Relaxed structures from a DFT study of Mg at the coincidence interface of Cu(111) with Al-terminated α-Al2O3(0001)

They can include metastable forms and reference structures, such as a clean host or a free molecule. Learned potentials proposed many of the starting structures, and made any amorphous part.

A slab (Al32Cu94MgO48), relaxed in r2SCAN with the first 29 atoms held:
175
Lattice="8.8491 2.1896 0 -6.3208 6.5688 0 0 0 36.88" pbc="T T F"
O 0.33 1.472 13.375
O -2.054 2.278 13.415
O 4.767 2.576 13.393
O 2.378 3.343 13.393
O -0.175 3.919 13.4
O -2.837 4.761 13.4
O 4.237 5.027 13.393
O -5.208 5.547 13.375
O 1.584 5.838 13.415
O -0.777 6.645 13.4
O -3.318 7.209 13.415
O 1.09 8.306 13.375
Al 1.89 1.812 13.943
Al 6.336 2.918 13.943
Al -1.263 5.108 13.944
Al 3.155 6.215 13.943
Cu -2.489 2.88 16.008
Cu 0.013 2.957 16.011
Cu -3.764 5.079 16.011
Cu 1.28 5.161 16.008
Cu -2.579 7.284 16.008
Cu -0.038 7.289 16.011
Cu 1.235 0.764 16.216
Cu 2.517 2.939 16.158
Cu 5.047 2.898 16.158
Cu 7.571 2.875 16.216
Cu 3.818 5.109 16.158
Cu 2.575 7.307 16.216
Cu -1.263 5.108 16.338
Al -3.159 3.283 6.5
Al 1.266 4.379 6.5
Al -6.319 6.568 6.5
Al -1.895 7.663 6.5
O -1.109 1.205 6.766
O 3.316 2.299 6.766
O 0.777 2.815 6.766
O -1.56 3.643 6.767
O 5.201 3.909 6.766
O -4.268 4.489 6.766
O 2.864 4.737 6.766
O 0.155 5.583 6.767
O -2.383 6.099 6.767
O -4.721 6.927 6.766
O 2.041 7.194 6.766
O -0.297 8.021 6.766
Al 1.898 1.824 7.718
Al 6.322 2.919 7.718
Al -1.263 5.108 7.72
Al 3.162 6.203 7.718
Al -0.631 2.554 7.954
Al 3.794 3.649 7.954
Al -3.791 5.838 7.954
Al 0.633 6.933 7.954
O 2.886 0.793 8.974
O 0.511 1.485 8.972
O 7.309 1.888 8.972
O 4.935 2.58 8.975
O 2.298 3.195 8.975
O -0.276 4.077 8.976
O 6.721 4.29 8.974
O -2.649 4.77 8.976
O 4.149 5.171 8.975
O 1.775 5.863 8.974
O -0.863 6.478 8.976
O 3.561 7.573 8.972
Al -3.159 3.284 9.879
Al 1.265 4.378 9.879
Al -6.319 6.568 9.873
Al -1.894 7.663 9.879
Al 1.899 1.825 10.303
Al 6.32 2.919 10.303
Al -1.263 5.108 10.305
Al 3.162 6.201 10.303
O -0.982 1.035 11.194
O 3.445 2.126 11.203
O 0.86 3.013 11.196
O -1.775 3.619 11.204
O 5.287 4.108 11.203
O -4.139 4.317 11.196
O 2.65 4.712 11.203
O 0.284 5.409 11.204
O -2.297 6.297 11.204
O -4.931 6.902 11.194
O 2.124 7.388 11.194
O -0.51 7.995 11.196
Al -0.633 2.554 12.204
Al 3.794 3.649 12.213
Al -3.79 5.84 12.204
Al 0.635 6.931 12.204
Al -6.319 6.568 12.437
Al 4.432 1.099 12.451
Al 1.267 4.37 12.451
Al 5.683 5.476 12.451
Cu -1.25 2.211 18.143
Cu -3.774 6.537 18.141
Cu 1.235 6.561 18.142
Cu 1.247 2.201 18.185
Cu 3.776 2.177 18.158
Cu 6.316 2.162 18.186
Cu -2.558 4.337 18.184
Cu 0.047 4.367 18.185
Cu 2.532 4.391 18.159
Cu 5.071 4.361 18.159
Cu -1.279 6.607 18.186
Cu 3.816 6.57 18.185
Cu 2.529 8.753 18.234
Cu 2.521 1.438 20.213
Cu -0.003 1.455 20.247
Cu 5.047 1.458 20.241
Cu -1.261 3.641 20.225
Cu 1.276 3.638 20.242
Cu 3.791 3.635 20.22
Cu 6.33 3.637 20.216
Cu -5.048 5.823 20.245
Cu -2.526 5.82 20.225
Cu -0.007 5.828 20.225
Cu 2.521 5.835 20.214
Cu 5.051 5.813 20.241
Cu 1.257 8.011 20.246
Cu 1.258 0.713 22.304
Cu -2.528 2.901 22.295
Cu -0.004 2.909 22.297
Cu 2.526 2.896 22.291
Cu 5.053 2.908 22.291
Cu 7.58 2.905 22.307
Cu -3.791 5.088 22.295
Cu -1.268 5.091 22.303
Cu 1.257 5.099 22.291
Cu 3.781 5.092 22.287
Cu -2.539 7.279 22.288
Cu -0.011 7.281 22.294
Cu 2.525 7.282 22.3
Cu 2.517 4.356 24.344
Cu 5.047 4.363 24.348
Cu -1.262 2.175 24.372
Cu 1.25 2.17 24.362
Cu 3.786 2.168 24.351
Cu 6.309 2.166 24.36
Cu -2.53 4.357 24.369
Cu -0.006 4.359 24.367
Cu -3.806 6.542 24.362
Cu 3.791 6.549 24.356
Cu -1.282 6.551 24.359
Cu 1.252 6.558 24.357
Cu 2.517 8.739 24.376
Cu 2.512 1.434 26.402
Cu 5.044 1.427 26.426
Cu 1.243 3.609 26.428
Cu 3.785 3.625 26.402
Cu 6.32 3.625 26.399
Cu -5.079 5.801 26.434
Cu -2.554 5.815 26.425
Cu -0.023 5.82 26.398
Cu 2.519 5.808 26.388
Cu 5.055 5.814 26.421
Cu 1.254 7.999 26.443
Cu -0.009 1.444 26.467
Cu -1.252 3.617 26.454
Cu 5.072 2.849 28.437
Cu 2.512 2.923 28.429
Cu 1.193 5.097 28.394
Cu 3.813 5.104 28.45
Cu 1.252 0.645 28.472
Cu 7.585 2.841 28.491
Cu -2.534 2.922 28.457
Cu -3.797 5.085 28.504
Cu -1.299 5.109 28.453
Cu -0.01 7.249 28.512
Cu -2.539 7.263 28.493
Cu 2.518 7.253 28.521
Mg -0.008 2.861 29.276
Cu 2.449 1.555 30.338
Cu 6.267 3.68 30.327
Cu 2.427 5.556 30.318
Cu 3.818 3.569 30.38

A slab (Al32Cu95MgO48), relaxed in r2SCAN with the first 29 atoms held:
176
Lattice="8.8491 2.1896 0 -6.3208 6.5688 0 0 0 36.88" pbc="T T F"
O 0.33 1.472 13.375
O -2.054 2.278 13.415
O 4.767 2.576 13.393
O 2.378 3.343 13.393
O -0.175 3.919 13.4
O -2.837 4.761 13.4
O 4.237 5.027 13.393
O -5.208 5.547 13.375
O 1.584 5.838 13.415
O -0.777 6.645 13.4
O -3.318 7.209 13.415
O 1.09 8.306 13.375
Al 1.89 1.812 13.943
Al 6.336 2.918 13.943
Al -1.263 5.108 13.944
Al 3.155 6.215 13.943
Cu -2.489 2.88 16.008
Cu 0.013 2.957 16.011
Cu -3.764 5.079 16.011
Cu 1.28 5.161 16.008
Cu -2.579 7.284 16.008
Cu -0.038 7.289 16.011
Cu 1.235 0.764 16.216
Cu 2.517 2.939 16.158
Cu 5.047 2.898 16.158
Cu 7.571 2.875 16.216
Cu 3.818 5.109 16.158
Cu 2.575 7.307 16.216
Cu -1.263 5.108 16.338
Al -3.159 3.283 6.5
Al 1.266 4.379 6.5
Al -6.319 6.568 6.5
Al -1.895 7.663 6.5
O -1.109 1.205 6.766
O 3.316 2.299 6.766
O 0.777 2.815 6.767
O -1.56 3.643 6.768
O 5.201 3.91 6.766
O -4.268 4.488 6.767
O 2.864 4.737 6.766
O 0.155 5.583 6.768
O -2.383 6.099 6.768
O -4.721 6.927 6.766
O 2.041 7.194 6.766
O -0.297 8.021 6.767
Al 1.898 1.824 7.718
Al 6.322 2.919 7.718
Al -1.263 5.108 7.72
Al 3.162 6.203 7.718
Al -0.631 2.554 7.954
Al 3.794 3.649 7.954
Al -3.791 5.838 7.954
Al 0.633 6.933 7.954
O 2.886 0.793 8.974
O 0.511 1.485 8.972
O 7.309 1.888 8.972
O 4.935 2.58 8.975
O 2.298 3.195 8.975
O -0.276 4.077 8.976
O 6.721 4.29 8.974
O -2.649 4.77 8.976
O 4.149 5.171 8.975
O 1.775 5.863 8.974
O -0.863 6.478 8.976
O 3.562 7.573 8.972
Al -3.159 3.284 9.879
Al 1.265 4.378 9.879
Al -6.319 6.568 9.873
Al -1.894 7.663 9.879
Al 1.899 1.825 10.303
Al 6.321 2.919 10.303
Al -1.263 5.108 10.306
Al 3.162 6.201 10.303
O -0.982 1.035 11.194
O 3.445 2.126 11.204
O 0.86 3.013 11.196
O -1.775 3.619 11.204
O 5.287 4.108 11.203
O -4.139 4.317 11.196
O 2.65 4.712 11.203
O 0.284 5.409 11.204
O -2.297 6.297 11.204
O -4.931 6.902 11.194
O 2.124 7.388 11.194
O -0.51 7.995 11.196
Al -0.633 2.554 12.204
Al 3.794 3.649 12.213
Al -3.79 5.84 12.204
Al 0.635 6.931 12.204
Al -6.319 6.568 12.437
Al 4.432 1.099 12.451
Al 1.266 4.37 12.451
Al 5.683 5.476 12.451
Cu -1.25 2.213 18.143
Cu -3.774 6.538 18.142
Cu 1.234 6.561 18.143
Cu 1.249 2.202 18.185
Cu 3.777 2.178 18.158
Cu 6.316 2.162 18.185
Cu -2.558 4.337 18.186
Cu 0.047 4.367 18.186
Cu 2.532 4.391 18.159
Cu 5.071 4.362 18.16
Cu -1.28 6.607 18.188
Cu 3.815 6.569 18.185
Cu 2.529 8.754 18.234
Cu 2.523 1.437 20.213
Cu -0.002 1.458 20.245
Cu 5.048 1.459 20.243
Cu -1.261 3.645 20.228
Cu 1.276 3.638 20.244
Cu 3.791 3.637 20.219
Cu 6.331 3.639 20.213
Cu -5.05 5.823 20.244
Cu -2.527 5.82 20.228
Cu -0.009 5.828 20.23
Cu 2.52 5.835 20.214
Cu 5.049 5.816 20.243
Cu 1.256 8.011 20.244
Cu 1.261 0.714 22.298
Cu -2.529 2.905 22.292
Cu -0.004 2.912 22.3
Cu 2.529 2.896 22.288
Cu 5.055 2.912 22.289
Cu 7.579 2.907 22.298
Cu -3.793 5.088 22.3
Cu -1.27 5.093 22.317
Cu 1.254 5.098 22.294
Cu 3.777 5.093 22.288
Cu -2.535 7.277 22.292
Cu -0.012 7.281 22.299
Cu 2.521 7.281 22.298
Cu 3.795 2.167 24.343
Cu 2.511 4.352 24.345
Cu 5.044 4.373 24.345
Cu -1.268 2.178 24.364
Cu 1.256 2.174 24.355
Cu 6.309 2.171 24.355
Cu -2.536 4.359 24.384
Cu -0.009 4.364 24.385
Cu -3.799 6.543 24.363
Cu -1.276 6.549 24.384
Cu 3.784 6.548 24.355
Cu 1.248 6.552 24.365
Cu 2.519 8.74 24.355
Cu -0.005 1.438 26.417
Cu 2.531 1.437 26.392
Cu 5.051 1.427 26.437
Cu 1.244 3.623 26.438
Cu 3.781 3.623 26.383
Cu 6.299 3.635 26.392
Cu -5.07 5.808 26.416
Cu 2.512 5.8 26.391
Cu 5.048 5.822 26.438
Cu 1.248 8.008 26.416
Cu -1.273 3.618 26.456
Cu -2.547 5.813 26.455
Cu -0.007 5.82 26.456
Cu 1.266 0.699 28.436
Cu 2.496 2.914 28.434
Cu 5.031 2.858 28.434
Cu 7.567 2.901 28.436
Cu 3.813 5.081 28.432
Cu 2.51 7.256 28.434
Cu -2.533 2.906 28.515
Cu -0.017 2.879 28.539
Cu -3.812 5.088 28.54
Cu -1.276 5.079 28.487
Cu 1.234 5.077 28.515
Cu -2.53 7.252 28.514
Cu 0.001 7.269 28.54
Cu 2.404 1.53 30.357
Cu 6.275 3.468 30.357
Cu 3.779 3.618 30.376
Cu 2.666 5.856 30.356
Mg 2.519 8.723 30.577

A slab (Al32Cu94MgO48), relaxed in r2SCAN with the first 29 atoms held:
175
Lattice="8.8491 2.1896 0 -6.3208 6.5688 0 0 0 36.88" pbc="T T F"
O 0.33 1.472 13.375
O -2.054 2.278 13.415
O 4.767 2.576 13.393
O 2.378 3.343 13.393
O -0.175 3.919 13.4
O -2.837 4.761 13.4
O 4.237 5.027 13.393
O -5.208 5.547 13.375
O 1.584 5.838 13.415
O -0.777 6.645 13.4
O -3.318 7.209 13.415
O 1.09 8.306 13.375
Al 1.89 1.812 13.943
Al 6.336 2.918 13.943
Al -1.263 5.108 13.944
Al 3.155 6.215 13.943
Cu -2.489 2.88 16.008
Cu 0.013 2.957 16.011
Cu -3.764 5.079 16.011
Cu 1.28 5.161 16.008
Cu -2.579 7.284 16.008
Cu -0.038 7.289 16.011
Cu 1.235 0.764 16.216
Cu 2.517 2.939 16.158
Cu 5.047 2.898 16.158
Cu 7.571 2.875 16.216
Cu 3.818 5.109 16.158
Cu 2.575 7.307 16.216
Cu -1.263 5.108 16.338
Al -3.159 3.283 6.5
Al 1.266 4.379 6.501
Al -6.319 6.568 6.501
Al -1.895 7.663 6.501
O -1.109 1.205 6.766
O 3.316 2.3 6.767
O 0.777 2.815 6.767
O -1.56 3.643 6.768
O 5.201 3.91 6.767
O -4.268 4.488 6.767
O 2.864 4.737 6.767
O 0.155 5.583 6.768
O -2.383 6.099 6.768
O -4.721 6.927 6.766
O 2.041 7.194 6.766
O -0.297 8.021 6.767
Al 1.898 1.824 7.718
Al 6.322 2.919 7.718
Al -1.263 5.108 7.72
Al 3.162 6.203 7.718
Al -0.631 2.554 7.955
Al 3.794 3.649 7.955
Al -3.791 5.838 7.954
Al 0.633 6.933 7.955
O 2.886 0.793 8.974
O 0.511 1.485 8.972
O 7.309 1.888 8.972
O 4.935 2.58 8.975
O 2.298 3.195 8.975
O -0.276 4.077 8.976
O 6.721 4.29 8.974
O -2.649 4.77 8.976
O 4.149 5.171 8.975
O 1.775 5.863 8.974
O -0.863 6.478 8.976
O 3.561 7.573 8.972
Al -3.159 3.284 9.879
Al 1.265 4.378 9.879
Al -6.319 6.568 9.873
Al -1.894 7.663 9.879
Al 1.899 1.825 10.303
Al 6.32 2.919 10.303
Al -1.263 5.108 10.306
Al 3.162 6.201 10.303
O -0.982 1.035 11.194
O 3.445 2.126 11.204
O 0.86 3.013 11.196
O -1.775 3.619 11.204
O 5.287 4.108 11.203
O -4.139 4.317 11.196
O 2.65 4.712 11.204
O 0.284 5.409 11.204
O -2.297 6.297 11.204
O -4.931 6.902 11.194
O 2.124 7.389 11.194
O -0.51 7.995 11.196
Al -0.633 2.554 12.204
Al 3.794 3.649 12.213
Al -3.79 5.84 12.204
Al 0.634 6.931 12.204
Al -6.319 6.568 12.437
Al 4.433 1.099 12.451
Al 1.266 4.37 12.451
Al 5.683 5.476 12.451
Cu -1.251 2.209 18.143
Cu -3.777 6.537 18.141
Cu 1.235 6.561 18.142
Cu 1.247 2.201 18.182
Cu 3.776 2.176 18.158
Cu 6.314 2.16 18.185
Cu -2.558 4.336 18.184
Cu 0.046 4.366 18.184
Cu 2.531 4.391 18.159
Cu 5.07 4.361 18.158
Cu -1.281 6.607 18.185
Cu 3.816 6.569 18.183
Cu 2.528 8.752 18.235
Cu 2.518 1.435 20.212
Cu -0.004 1.453 20.245
Cu 5.046 1.456 20.244
Cu -1.262 3.639 20.223
Cu 1.274 3.635 20.24
Cu 3.791 3.634 20.22
Cu 6.328 3.634 20.216
Cu -5.051 5.82 20.245
Cu -2.53 5.819 20.222
Cu -0.009 5.827 20.223
Cu 2.522 5.834 20.213
Cu 5.048 5.812 20.238
Cu 1.254 8.008 20.245
Cu 1.253 0.708 22.302
Cu -2.532 2.898 22.29
Cu -0.007 2.906 22.294
Cu 2.523 2.893 22.287
Cu 5.052 2.904 22.297
Cu 7.578 2.9 22.304
Cu -3.795 5.084 22.293
Cu -1.272 5.09 22.296
Cu 1.256 5.097 22.284
Cu 3.782 5.088 22.287
Cu -2.545 7.276 22.287
Cu -0.014 7.278 22.301
Cu 2.52 7.279 22.301
Cu 2.515 4.354 24.34
Cu -1.271 2.169 24.362
Cu 1.248 2.164 24.351
Cu 3.78 2.163 24.352
Cu 6.31 2.162 24.369
Cu -2.534 4.354 24.362
Cu -0.009 4.363 24.353
Cu 5.047 4.355 24.354
Cu -3.811 6.533 24.361
Cu -1.292 6.548 24.359
Cu 3.784 6.543 24.35
Cu 1.249 6.554 24.366
Cu 2.511 8.732 24.381
Cu -0.016 1.433 26.438
Cu 2.508 1.414 26.395
Cu 5.032 1.427 26.425
Cu -1.259 3.624 26.429
Cu 1.246 3.615 26.396
Cu 3.775 3.616 26.407
Cu 6.32 3.619 26.414
Cu -5.079 5.782 26.432
Cu -2.557 5.805 26.437
Cu -0.036 5.826 26.398
Cu 2.515 5.807 26.394
Cu 5.053 5.802 26.405
Cu 1.244 8.002 26.467
Cu 1.23 0.622 28.447
Cu 2.487 2.878 28.415
Cu 5.098 2.866 28.44
Cu 1.203 5.109 28.397
Cu 3.778 5.112 28.443
Cu -2.506 2.904 28.459
Cu -0.017 2.898 28.536
Cu 7.591 2.897 28.542
Cu -3.803 5.049 28.503
Cu -1.284 5.084 28.478
Cu -2.561 7.243 28.509
Cu 2.488 7.235 28.521
Cu -0.035 7.265 28.514
Cu 5.049 4.344 30.336
Cu 1.379 2.018 30.357
Cu 3.782 2.283 30.384
Mg 2.369 4.512 30.59
